Relaxed surfaces of HfPt6Ag (P4/mmm)

Miller indices refer to the conventional cell with roughly a = 4.0 Å, c = 8.0 Å. A slab's termination, or an adsorbate's site, needn't be the most stable one. Unless it was free, the lattice is the bulk crystal's, which may come from another functional.

A (001) slab (2 Ag, 2 Hf and 12 Pt atoms), relaxed in r2SCAN with the first 8 atoms held:
16
Lattice="3.9868 0 0 0 3.9868 0 0 0 28.9424" pbc="T T F"
Pt 1.993 0 6.311
Pt 0 1.993 6.311
Hf 0 0 8.216
Pt 1.993 1.993 8.208
Pt 1.993 0 10.185
Pt 0 1.993 10.185
Ag 0 0 12.209
Pt 1.993 1.993 12.209
Pt 1.993 0 14.232
Pt 0 1.993 14.232
Hf 0 0 16.196
Pt 1.993 1.993 16.195
Pt 1.993 0 18.154
Pt 0 1.993 18.154
Pt 1.993 1.993 19.997
Ag 0 0 20.378

A (001) slab with H added as an adsorbate (8 Ag, 1 H, 8 Hf and 48 Pt atoms), relaxed in r2SCAN with the first 32 atoms held:
65
Lattice="7.9736 0 0 0 7.9736 0 0 0 28.9424" pbc="T T F"
Pt 1.993 0 6.311
Pt 5.98 0 6.311
Pt 0 1.993 6.311
Pt 3.987 1.993 6.311
Pt 1.993 3.987 6.311
Pt 5.98 3.987 6.311
Pt 0 5.98 6.311
Pt 3.987 5.98 6.311
Hf 0 0 8.216
Hf 3.987 0 8.216
Pt 1.993 1.993 8.208
Pt 5.98 1.993 8.208
Hf 0 3.987 8.216
Hf 3.987 3.987 8.216
Pt 1.993 5.98 8.208
Pt 5.98 5.98 8.208
Pt 1.993 0 10.185
Pt 5.98 0 10.185
Pt 0 1.993 10.185
Pt 3.987 1.993 10.185
Pt 1.993 3.987 10.185
Pt 5.98 3.987 10.185
Pt 0 5.98 10.185
Pt 3.987 5.98 10.185
Ag 0 0 12.209
Ag 3.987 0 12.209
Pt 1.993 1.993 12.209
Pt 5.98 1.993 12.209
Ag 0 3.987 12.209
Ag 3.987 3.987 12.209
Pt 1.993 5.98 12.209
Pt 5.98 5.98 12.209
Pt 1.995 0.004 14.225
Pt 5.979 0 14.23
Pt 0.004 1.995 14.225
Pt 3.987 1.994 14.232
Pt 1.994 3.987 14.232
Pt 5.978 3.984 14.232
Pt 0 5.979 14.23
Pt 3.984 5.978 14.232
Hf 0 0 16.192
Pt 1.993 1.993 16.206
Pt 5.985 1.989 16.192
Hf 3.981 3.981 16.198
Hf 7.972 3.983 16.189
Pt 1.989 5.985 16.192
Pt 5.979 5.979 16.197
Hf 3.983 7.972 16.189
Pt 5.973 0.006 18.148
Pt 0.006 5.973 18.148
Pt 3.974 1.989 18.167
Pt 7.968 1.998 18.155
Pt 1.989 3.974 18.167
Pt 5.975 3.981 18.15
Pt 3.981 5.975 18.15
Pt 1.998 7.968 18.155
Pt 1.961 1.961 20.048
Pt 5.962 1.994 20
Pt 1.994 5.962 20
Pt 5.975 5.975 19.988
Ag 3.982 3.982 20.371
Ag 7.958 3.984 20.384
Ag 7.924 7.924 20.401
Ag 3.984 7.958 20.384
H 1.227 1.227 21.275

A (001) slab with H added as an adsorbate (8 Ag, 1 H, 8 Hf and 48 Pt atoms), relaxed in r2SCAN with the first 32 atoms held:
65
Lattice="7.9736 0 0 0 7.9736 0 0 0 28.9424" pbc="T T F"
Pt 1.993 0 6.311
Pt 5.98 0 6.311
Pt 0 1.993 6.311
Pt 3.987 1.993 6.311
Pt 1.993 3.987 6.311
Pt 5.98 3.987 6.311
Pt 0 5.98 6.311
Pt 3.987 5.98 6.311
Hf 0 0 8.216
Hf 3.987 0 8.216
Pt 1.993 1.993 8.208
Pt 5.98 1.993 8.208
Hf 0 3.987 8.216
Hf 3.987 3.987 8.216
Pt 1.993 5.98 8.208
Pt 5.98 5.98 8.208
Pt 1.993 0 10.185
Pt 5.98 0 10.185
Pt 0 1.993 10.185
Pt 3.987 1.993 10.185
Pt 1.993 3.987 10.185
Pt 5.98 3.987 10.185
Pt 0 5.98 10.185
Pt 3.987 5.98 10.185
Ag 0 0 12.209
Ag 3.987 0 12.209
Pt 1.993 1.993 12.209
Pt 5.98 1.993 12.209
Ag 0 3.987 12.209
Ag 3.987 3.987 12.209
Pt 1.993 5.98 12.209
Pt 5.98 5.98 12.209
Pt 1.993 0 14.234
Pt 5.98 0.002 14.232
Pt 0.003 1.993 14.23
Pt 3.984 1.993 14.23
Pt 1.993 3.983 14.221
Pt 5.98 3.99 14.228
Pt 0.002 5.983 14.232
Pt 3.985 5.983 14.232
Hf 0.003 0.006 16.196
Hf 3.984 0.006 16.196
Pt 1.993 1.995 16.206
Pt 5.98 2 16.189
Hf 0.002 3.99 16.189
Hf 3.985 3.99 16.189
Pt 1.993 5.978 16.193
Pt 5.98 5.983 16.197
Pt 1.993 3.998 18.146
Pt 5.98 3.981 18.146
Pt 1.993 0.027 18.187
Pt 5.98 0.005 18.153
Pt 3.988 1.996 18.155
Pt 7.972 1.996 18.155
Pt 0.006 5.992 18.151
Pt 3.98 5.992 18.151
Pt 5.98 1.994 20.001
Pt 1.993 2.05 20.044
Pt 1.993 6.002 20.001
Pt 5.98 5.977 19.988
Ag 3.998 0.011 20.377
Ag 7.963 0.011 20.377
Ag 4.017 4.013 20.397
Ag 7.943 4.013 20.397
H 1.993 3.148 21.208

A (001) slab with H added as an adsorbate (8 Ag, 1 H, 8 Hf and 48 Pt atoms), relaxed in r2SCAN with the first 32 atoms held:
65
Lattice="7.9736 0 0 0 7.9736 0 0 0 28.9424" pbc="T T F"
Pt 1.993 0 6.311
Pt 5.98 0 6.311
Pt 0 1.993 6.311
Pt 3.987 1.993 6.311
Pt 1.993 3.987 6.311
Pt 5.98 3.987 6.311
Pt 0 5.98 6.311
Pt 3.987 5.98 6.311
Hf 0 0 8.216
Hf 3.987 0 8.216
Pt 1.993 1.993 8.208
Pt 5.98 1.993 8.208
Hf 0 3.987 8.216
Hf 3.987 3.987 8.216
Pt 1.993 5.98 8.208
Pt 5.98 5.98 8.208
Pt 1.993 0 10.185
Pt 5.98 0 10.185
Pt 0 1.993 10.185
Pt 3.987 1.993 10.185
Pt 1.993 3.987 10.185
Pt 5.98 3.987 10.185
Pt 0 5.98 10.185
Pt 3.987 5.98 10.185
Ag 0 0 12.209
Ag 3.987 0 12.209
Pt 1.993 1.993 12.209
Pt 5.98 1.993 12.209
Ag 0 3.987 12.209
Ag 3.987 3.987 12.209
Pt 1.993 5.98 12.209
Pt 5.98 5.98 12.209
Pt 1.997 0.001 14.231
Pt 5.976 0.001 14.231
Pt 0 1.993 14.219
Pt 3.987 1.993 14.233
Pt 1.997 3.986 14.231
Pt 5.976 3.986 14.231
Pt 0 5.98 14.222
Pt 3.987 5.98 14.241
Hf 3.987 0.014 16.209
Pt 2.005 1.993 16.197
Pt 5.969 1.993 16.197
Hf 0 3.998 16.181
Hf 3.987 3.973 16.209
Pt 1.992 5.98 16.198
Pt 5.981 5.98 16.198
Hf 0 7.962 16.181
Pt 0 1.993 18.052
Pt 3.987 5.98 18.132
Pt 2 0.012 18.162
Pt 5.974 0.012 18.162
Pt 2 3.975 18.162
Pt 5.974 3.975 18.162
Pt 0 5.98 18.159
Pt 3.987 1.993 18.263
Pt 2.067 5.98 19.992
Pt 5.907 5.98 19.992
Pt 1.769 1.993 20.056
Pt 6.204 1.993 20.056
Ag 3.987 0.078 20.372
Ag 3.987 3.908 20.372
Ag 0 4.181 20.445
Ag 0 7.779 20.445
H 0 1.993 20.652

A (001) slab with OH added as an adsorbate (8 Ag, 1 H, 8 Hf, 1 O and 48 Pt atoms), relaxed in r2SCAN with the first 32 atoms held:
66
Lattice="7.9736 0 0 0 7.9736 0 0 0 28.9424" pbc="T T F"
Ag 0 0 6.064
Ag 3.987 0 6.064
Ag 0 3.987 6.064
Ag 3.987 3.987 6.064
Pt 1.993 1.993 6.442
Pt 5.98 1.993 6.442
Pt 1.993 5.98 6.442
Pt 5.98 5.98 6.442
Pt 1.993 0 8.283
Pt 5.98 0 8.283
Pt 0 1.993 8.283
Pt 3.987 1.993 8.283
Pt 1.993 3.987 8.283
Pt 5.98 3.987 8.283
Pt 0 5.98 8.283
Pt 3.987 5.98 8.283
Hf 0 0 10.242
Hf 3.987 0 10.242
Pt 1.993 1.993 10.242
Pt 5.98 1.993 10.242
Hf 0 3.987 10.242
Hf 3.987 3.987 10.242
Pt 1.993 5.98 10.242
Pt 5.98 5.98 10.242
Pt 1.993 0 12.209
Pt 5.98 0 12.209
Pt 0 1.993 12.209
Pt 3.987 1.993 12.209
Pt 1.993 3.987 12.209
Pt 5.98 3.987 12.209
Pt 0 5.98 12.209
Pt 3.987 5.98 12.209
Ag 3.992 0.005 14.238
Pt 1.988 1.988 14.232
Pt 5.983 1.996 14.226
Ag 0 3.987 14.235
Ag 3.983 3.979 14.232
Pt 1.995 5.982 14.221
Pt 5.975 5.975 14.232
Ag 7.966 7.97 14.232
Pt 1.991 3.979 16.246
Pt 3.983 5.974 16.245
Pt 7.966 5.978 16.246
Pt 1.988 7.969 16.245
Pt 3.979 1.991 16.274
Pt 7.954 1.982 16.25
Pt 5.969 3.967 16.25
Pt 5.978 7.965 16.274
Hf 3.988 0.001 18.208
Pt 1.93 1.983 18.23
Hf 0.008 3.994 18.208
Hf 3.979 3.978 18.228
Pt 5.97 5.916 18.23
Pt 1.991 5.978 18.208
Hf 7.965 7.965 18.228
Pt 5.994 2.007 18.263
Pt 3.962 1.987 20.121
Pt 2.015 4.01 20.127
Pt 0.023 6.002 20.127
Pt 3.967 6.01 20.119
Pt 5.974 7.949 20.121
Pt 2.023 7.953 20.119
Pt 0.097 1.987 20.202
Pt 5.974 4.084 20.202
O 6.801 2.815 21.694
H 6.129 2.144 21.885

A (001) slab with OH added as an adsorbate (8 Ag, 1 H, 8 Hf, 1 O and 48 Pt atoms), relaxed in r2SCAN with the first 32 atoms held:
66
Lattice="7.9736 0 0 0 7.9736 0 0 0 28.9424" pbc="T T F"
Pt 1.993 0 6.311
Pt 5.98 0 6.311
Pt 0 1.993 6.311
Pt 3.987 1.993 6.311
Pt 1.993 3.987 6.311
Pt 5.98 3.987 6.311
Pt 0 5.98 6.311
Pt 3.987 5.98 6.311
Hf 0 0 8.216
Hf 3.987 0 8.216
Pt 1.993 1.993 8.208
Pt 5.98 1.993 8.208
Hf 0 3.987 8.216
Hf 3.987 3.987 8.216
Pt 1.993 5.98 8.208
Pt 5.98 5.98 8.208
Pt 1.993 0 10.185
Pt 5.98 0 10.185
Pt 0 1.993 10.185
Pt 3.987 1.993 10.185
Pt 1.993 3.987 10.185
Pt 5.98 3.987 10.185
Pt 0 5.98 10.185
Pt 3.987 5.98 10.185
Ag 0 0 12.209
Ag 3.987 0 12.209
Pt 1.993 1.993 12.209
Pt 5.98 1.993 12.209
Ag 0 3.987 12.209
Ag 3.987 3.987 12.209
Pt 1.993 5.98 12.209
Pt 5.98 5.98 12.209
Pt 1.993 -0.001 14.227
Pt 0 1.989 14.231
Pt 3.987 1.989 14.232
Pt 1.993 3.981 14.23
Pt 5.98 3.983 14.226
Pt 0.003 5.977 14.232
Pt 3.984 5.977 14.232
Pt 5.98 7.969 14.232
Pt 1.994 1.986 16.199
Pt 5.98 1.983 16.199
Hf 3.991 3.982 16.19
Hf 7.97 3.981 16.19
Pt 1.995 5.97 16.191
Pt 5.981 5.976 16.197
Hf 0.003 7.967 16.194
Hf 3.984 7.967 16.196
Pt 5.98 3.98 18.149
Pt 0.011 5.983 18.143
Pt 3.977 5.981 18.148
Pt 1.994 0 18.182
Pt 5.979 0.009 18.158
Pt 0.009 1.98 18.157
Pt 3.979 1.981 18.158
Pt 1.993 3.946 18.157
Pt 5.982 2.005 20.001
Pt 1.997 2.108 20.031
Pt 1.991 5.89 19.986
Pt 5.99 5.982 19.982
Ag 4.054 4.021 20.407
Ag 7.911 4.017 20.409
Ag 4.058 7.894 20.446
Ag 7.929 7.923 20.422
O 2.099 0.749 21.582
H 2.165 1.233 22.414

A (001) slab with OH added as an adsorbate (8 Ag, 1 H, 8 Hf, 1 O and 48 Pt atoms), relaxed in r2SCAN with the first 32 atoms held:
66
Lattice="7.9736 0 0 0 7.9736 0 0 0 28.9424" pbc="T T F"
Ag 0 0 6.064
Ag 3.987 0 6.064
Ag 0 3.987 6.064
Ag 3.987 3.987 6.064
Pt 1.993 1.993 6.442
Pt 5.98 1.993 6.442
Pt 1.993 5.98 6.442
Pt 5.98 5.98 6.442
Pt 1.993 0 8.283
Pt 5.98 0 8.283
Pt 0 1.993 8.283
Pt 3.987 1.993 8.283
Pt 1.993 3.987 8.283
Pt 5.98 3.987 8.283
Pt 0 5.98 8.283
Pt 3.987 5.98 8.283
Hf 0 0 10.242
Hf 3.987 0 10.242
Pt 1.993 1.993 10.242
Pt 5.98 1.993 10.242
Hf 0 3.987 10.242
Hf 3.987 3.987 10.242
Pt 1.993 5.98 10.242
Pt 5.98 5.98 10.242
Pt 1.993 0 12.209
Pt 5.98 0 12.209
Pt 0 1.993 12.209
Pt 3.987 1.993 12.209
Pt 1.993 3.987 12.209
Pt 5.98 3.987 12.209
Pt 0 5.98 12.209
Pt 3.987 5.98 12.209
Ag 0.006 0 14.235
Ag 3.981 0 14.235
Pt 1.993 1.998 14.234
Pt 5.98 1.987 14.231
Ag -0.001 3.983 14.234
Ag 3.987 3.983 14.234
Pt 1.993 5.976 14.233
Pt 5.98 5.98 14.217
Pt 5.98 3.982 16.244
Pt -0.001 5.978 16.246
Pt 3.987 5.978 16.246
Pt 5.98 7.968 16.246
Pt 3.989 1.985 16.262
Pt 7.971 1.985 16.262
Pt 1.993 3.971 16.254
Pt 1.993 7.959 16.271
Pt 1.993 1.992 18.232
Hf 4 3.986 18.219
Hf 7.961 3.986 18.219
Pt 1.993 5.915 18.235
Pt 5.98 5.977 18.211
Hf 3.99 7.97 18.221
Hf 7.97 7.97 18.221
Pt 5.98 1.991 18.251
Pt 4.016 1.984 20.15
Pt 7.945 1.984 20.15
Pt 5.98 4.013 20.136
Pt 4.015 6.007 20.13
Pt 7.945 6.007 20.13
Pt 1.993 7.93 20.109
Pt 5.98 7.951 20.139
Pt 1.993 4.063 20.164
O 1.993 2.514 21.59
H 1.993 2.878 22.487
